Relaxed crystal structures

Ba2TbSbO6 (Fm-3m), relaxed in HSE06:
{"group": "Fm-3m", "cell": {"a": 8.443}, "sites": [["Ba", "8c", 0.25, 0.25, 0.25], ["Tb", "4a", 0, 0, 0], ["Sb", "4b", 0.5, 0.5, 0.5], ["O", "24e", 0.265, 0, 0]]}

BaLu2HfO6 (P21), relaxed in HSE06:
{"group": "P2_1", "cell": {"a": 5.664, "b": 5.862, "c": 8.343, "beta": 89.88}, "sites": [["Ba", "2a", 0.7579, 0.98, 0.5004], ["Lu", "2a", 0.75, 0.0694, 0.0005], ["Lu", "2a", 0.2486, 0.0104, 0.7601], ["Hf", "2a", 0.7577, 0.507, 0.7647], ["O", "2a", 0.8786, 0.4456, 0.9979], ["O", "2a", 0.4545, 0.3169, 0.8312], ["O", "2a", 0.5654, 0.8001, 0.8286], ["O", "2a", 0.0723, 0.6748, 0.7433], ["O", "2a", 0.916, 0.1879, 0.74], ["O", "2a", 0.7071, 0.516, 0.514]]}

BaYbHf2O6 (Pmc21), relaxed in HSE06:
{"group": "Pmc2_1", "cell": {"a": 8.202, "b": 5.784, "c": 5.833}, "sites": [["Yb", "2a", 0, 0.7455, 0.04], ["Ba", "2b", 0.5, 0.7561, 0.985], ["Hf", "4c", 0.7579, 0.7524, 0.5009], ["O", "2a", 0, 0.8362, 0.4701], ["O", "4c", 0.7977, 0.472, 0.276], ["O", "4c", 0.7277, 0.0288, 0.719], ["O", "2b", 0.5, 0.7039, 0.5006]]}

Lu2O3 (Pnma), no spin, relaxed in HSE06:
{"group": "Pbnm", "cell": {"a": 5.517, "b": 5.786, "c": 8.302}, "sites": [["Lu", "4c", 0.978, 0.0535, 0.25], ["Lu", "4b", 0, 0.5, 0], ["O", "4c", 0.1535, 0.4164, 0.25], ["O", "8d", 0.6848, 0.3115, 0.0824]]}

Ba4Lu2Hf4O15 (P21), relaxed in HSE06:
{"group": "P2_1", "cell": {"a": 5.829, "b": 5.899, "c": 20.793, "beta": 90.17}, "sites": [["Lu", "2a", 0.7575, 0.075, -0.0013], ["O", "2a", 0.8784, 0.4529, 0.9989], ["Hf", "2a", 0.764, 0.5177, 0.9065], ["Lu", "2a", 0.2501, 0.0222, 0.9057], ["O", "2a", 0.4613, 0.3279, 0.9317], ["O", "2a", 0.5745, 0.8123, 0.9283], ["O", "2a", 0.0755, 0.6787, 0.8997], ["O", "2a", 0.9179, 0.1948, 0.898], ["Ba", "2a", 0.7534, 1.0064, 0.7995], ["Ba", "2a", 0.2521, 0.5083, 0.7994], ["O", "2a", 0.7259, 0.5186, 0.805], ["O", "2a", 0.2805, 0.0163, 0.8008], ["Hf", "2a", 0.7498, 0.5101, 0.7016], ["Hf", "2a", 0.254, 0.0103, 0.7018], ["O", "2a", 0.5124, 0.2514, 0.6978], ["O", "2a", 0.4923, 0.7498, 0.6977], ["O", "2a", 0.9953, 0.7658, 0.7044], ["O", "2a", 0.0081, 0.2673, 0.7044], ["Ba", "2a", 0.7509, 0.0103, 0.6004], ["Ba", "2a", 0.251, 0.5103, 0.6004], ["O", "2a", 0.7588, 0.5114, 0.6012], ["O", "2a", 0.2438, 1.0119, 0.6004], ["Hf", "2a", 0.7513, 0.5107, 0.5], ["O", "2a", 0.4929, 0.2677, 0.4999], ["O", "2a", 0.0081, 0.7528, 0.5001]]}

Ba3Lu2Hf3O12 (R3), relaxed in HSE06:
{"group": "R3", "cell": {"a": 5.846, "c": 29.166}, "sites": [["Ba", "3a", 0, 0, 0.6632], ["Ba", "3a", 0, 0, 0.1665], ["Ba", "3a", 0, 0, 0.9139], ["Lu", "3a", 0, 0, 0.0441], ["Lu", "3a", 0, 0, 0.3954], ["Hf", "3a", 0, 0, 0.7905], ["Hf", "3a", 0, 0, 0.5382], ["Hf", "3a", 0, 0, 0.2885], ["O", "9b", 0.2246, 0.3573, 0.0031], ["O", "9b", 0.6942, 0.6485, 0.0845], ["O", "9b", 0.5485, 0.0114, 0.169], ["O", "9b", 0.1376, 0.3363, 0.25]]}

Ba2Lu2Hf2O9 (P3), relaxed in HSE06:
{"group": "P3", "cell": {"a": 5.825, "c": 29.16}, "sites": [["Ba", "1c", "2/3", "1/3", 0.99], ["Ba", "1a", 0, 0, 0.4139], ["Ba", "1c", "2/3", "1/3", 0.495], ["Ba", "1b", "1/3", "2/3", 0.5773], ["Ba", "1a", 0, 0, 0.6609], ["Ba", "1c", "2/3", "1/3", 0.7445], ["Ba", "1b", "1/3", "2/3", 0.8287], ["Ba", "1a", 0, 0, 0.9077], ["Lu", "1a", 0, 0, 0.0454], ["Lu", "1b", "1/3", "2/3", 0.0636], ["Lu", "1a", 0, 0, 0.1525], ["Lu", "1c", "2/3", "1/3", 0.1284], ["Lu", "1c", "2/3", "1/3", 0.2368], ["Lu", "1b", "1/3", "2/3", 0.2067], ["Lu", "1b", "1/3", "2/3", 0.3161], ["Lu", "1b", "1/3", "2/3", 0.9552], ["Hf", "1a", 0, 0, 0.2915], ["Hf", "1c", "2/3", "1/3", 0.3708], ["Hf", "1b", "1/3", "2/3", 0.452], ["Hf", "1a", 0, 0, 0.5362], ["Hf", "1c", "2/3", "1/3", 0.6196], ["Hf", "1b", "1/3", "2/3", 0.7028], ["Hf", "1a", 0, 0, 0.7858], ["Hf", "1c", "2/3", "1/3", 0.87], ["O", "3d", 0.2406, 0.3552, 0.0087], ["O", "3d", 0.6999, 0.6983, 0.0979], ["O", "3d", 0.3752, 0.3289, 0.1817], ["O", "3d", 0.6438, 0.6996, 0.2602], ["O", "3d", 0.3229, 0.2784, 0.3323], ["O", "3d", 0.4634, 0.0078, 0.4126], ["O", "3d", 0.1905, 0.3349, 0.4947], ["O", "3d", 0.8163, 0.6673, 0.5781], ["O", "3d", 0.5163, 0.0004, 0.6614], ["O", "3d", 0.149, 0.3337, 0.7447], ["O", "3d", 0.8573, 0.6692, 0.8283], ["O", "3d", 0.4683, 0.0105, 0.9125]]}

Ba3Lu2Hf3O12 (P21/m), no spin, relaxed in HSE06:
{"group": "P2_1/m", "cell": {"a": 11.881, "b": 8.354, "c": 5.879, "beta": 90.2}, "sites": [["Lu", "2a", 0, 0, 0], ["Lu", "2e", 0.937, 0.25, 0.5662], ["O", "2e", 0.0325, 0.25, 0.8968], ["O", "4f", 0.1416, 0.9633, 0.2313], ["O", "4f", 0.1118, 0.9367, 0.6967], ["Hf", "4f", 0.2501, 0.0045, 0.4972], ["Ba", "2e", 0.2518, 0.25, 0.0046], ["Ba", "2e", 0.2561, 0.75, 0.9758], ["O", "2e", 0.2325, 0.25, 0.502], ["O", "2e", 0.2676, 0.75, 0.4806], ["O", "4f", 0.3668, 0.0113, 0.7646], ["O", "4f", 0.3835, 0.0198, 0.2634], ["Hf", "2b", 0.5, 0, 0], ["Ba", "2e", 0.5031, 0.25, 0.5061], ["O", "2e", 0.512, 0.25, -0.0085]]}

Ba5Lu2Hf5O18 (P3), relaxed in HSE06:
{"group": "P3", "cell": {"a": 5.865, "c": 14.539}, "sites": [["Ba", "1c", "2/3", "1/3", 0.993], ["Ba", "1a", 0, 0, 0.3325], ["Ba", "1c", "2/3", "1/3", 0.4921], ["Ba", "1b", "1/3", "2/3", 0.6557], ["Ba", "1a", 0, 0, 0.8247], ["Lu", "1a", 0, 0, 0.0857], ["Lu", "1b", "1/3", "2/3", 0.1221], ["Hf", "1c", "2/3", "1/3", 0.2452], ["Hf", "1b", "1/3", "2/3", 0.4072], ["Hf", "1a", 0, 0, 0.5768], ["Hf", "1c", "2/3", "1/3", 0.7433], ["Hf", "1b", "1/3", "2/3", 0.9077], ["O", "3d", 0.2243, 0.3569, 0.0024], ["O", "3d", 0.6939, 0.647, 0.1646], ["O", "3d", 0.5467, 0.0103, 0.3339], ["O", "3d", 0.1446, 0.3351, 0.4967], ["O", "3d", 0.8547, 0.6693, 0.664], ["O", "3d", 0.4751, 0.0025, 0.8298]]}

Ba5Lu2Hf5O18 (P21), relaxed in HSE06:
{"group": "P2_1", "cell": {"a": 5.844, "b": 5.901, "c": 24.952, "beta": 90.16}, "sites": [["Lu", "2a", 0.759, 0.075, 0.9987], ["O", "2a", 0.8781, 0.4532, 0.9991], ["Hf", "2a", 0.7642, 0.5183, 0.9221], ["Lu", "2a", 0.2515, 0.0227, 0.9215], ["O", "2a", 0.4624, 0.3284, 0.9432], ["O", "2a", 0.5762, 0.8136, 0.9401], ["O", "2a", 0.0754, 0.6794, 0.9165], ["O", "2a", 0.9198, 0.1959, 0.9151], ["Ba", "2a", 0.7543, 0.0066, 0.8332], ["Ba", "2a", 0.2529, 0.5085, 0.8331], ["O", "2a", 0.7243, 0.5185, 0.8376], ["O", "2a", 0.2844, 0.0167, 0.8342], ["Hf", "2a", 0.7515, 0.5104, 0.7516], ["Hf", "2a", 0.2544, 0.0105, 0.7518], ["O", "2a", 0.5107, 0.2542, 0.7475], ["O", "2a", 0.4959, 0.7526, 0.7474], ["O", "2a", 0.9986, 0.7639, 0.755], ["O", "2a", 0.0068, 0.2654, 0.7549], ["Ba", "2a", 0.7515, 0.0105, 0.6674], ["Ba", "2a", 0.2525, 0.5104, 0.6674], ["O", "2a", 0.769, 0.5116, 0.668], ["O", "2a", 0.2352, 0.0118, 0.6674], ["Hf", "2a", 0.7513, 0.5109, 0.5838], ["Hf", "2a", 0.2508, 0.0109, 0.5839], ["O", "2a", 0.4999, 0.2623, 0.5864], ["O", "2a", 0.5025, 0.7622, 0.5864], ["O", "2a", 0.0025, 0.7593, 0.5812], ["O", "2a", 0.9994, 0.2595, 0.5812], ["Ba", "2a", 0.7507, 0.0108, 0.5], ["O", "2a", 0.7359, 0.5112, 0.5001]]}

Ba5Lu2Hf5O18 (Pm), relaxed in HSE06:
{"group": "Pm", "cell": {"a": 5.842, "b": 24.952, "c": 5.903, "beta": 89.92}, "sites": [["Lu", "1a", 0.755, 0, 0.075], ["Lu", "1a", 0.236, 0, 0.5845], ["O", "1a", 0.8614, 0, 0.4637], ["O", "1a", 0.1093, 0, 0.9526], ["Hf", "2c", 0.7472, 0.922, 0.5229], ["Lu", "2c", 0.2365, 0.9215, 0.0295], ["O", "2c", 0.4393, 0.9413, 0.3397], ["O", "2c", 0.5546, 0.9416, 0.8157], ["O", "2c", 0.0547, 0.9152, 0.6863], ["O", "2c", 0.9006, 0.9164, 0.2006], ["Ba", "2c", 0.7407, 0.8333, 0.0117], ["Ba", "2c", 0.2388, 0.8331, 0.5141], ["O", "2c", 0.7085, 0.8377, 0.5231], ["O", "2c", 0.2697, 0.8341, 0.0225], ["Hf", "2c", 0.7379, 0.7516, 0.5156], ["Hf", "2c", 0.2409, 0.7517, 0.016], ["O", "2c", 0.4969, 0.7473, 0.2599], ["O", "2c", 0.4828, 0.7474, 0.7583], ["O", "2c", 0.9848, 0.755, 0.7693], ["O", "2c", -0.0074, 0.7551, 0.2704], ["Ba", "2c", 0.739, 0.6674, 0.0157], ["Ba", "2c", 0.2401, 0.6673, 0.5158], ["O", "2c", 0.7567, 0.668, 0.5169], ["O", "2c", 0.2222, 0.6674, 0.0172], ["Hf", "2c", 0.7397, 0.5838, 0.5163], ["Hf", "2c", 0.2393, 0.5839, 0.0163], ["O", "2c", 0.4885, 0.5864, 0.2676], ["O", "2c", 0.4908, 0.5865, 0.7674], ["O", "2c", -0.0092, 0.5812, 0.7648], ["O", "2c", 0.988, 0.5811, 0.2651], ["Ba", "1b", 0.7402, 0.5, 0.0161], ["Ba", "1b", 0.2388, 0.5, 0.5161], ["O", "1b", 0.7251, 0.5, 0.5168], ["O", "1b", 0.2539, 0.5, 0.0163]]}
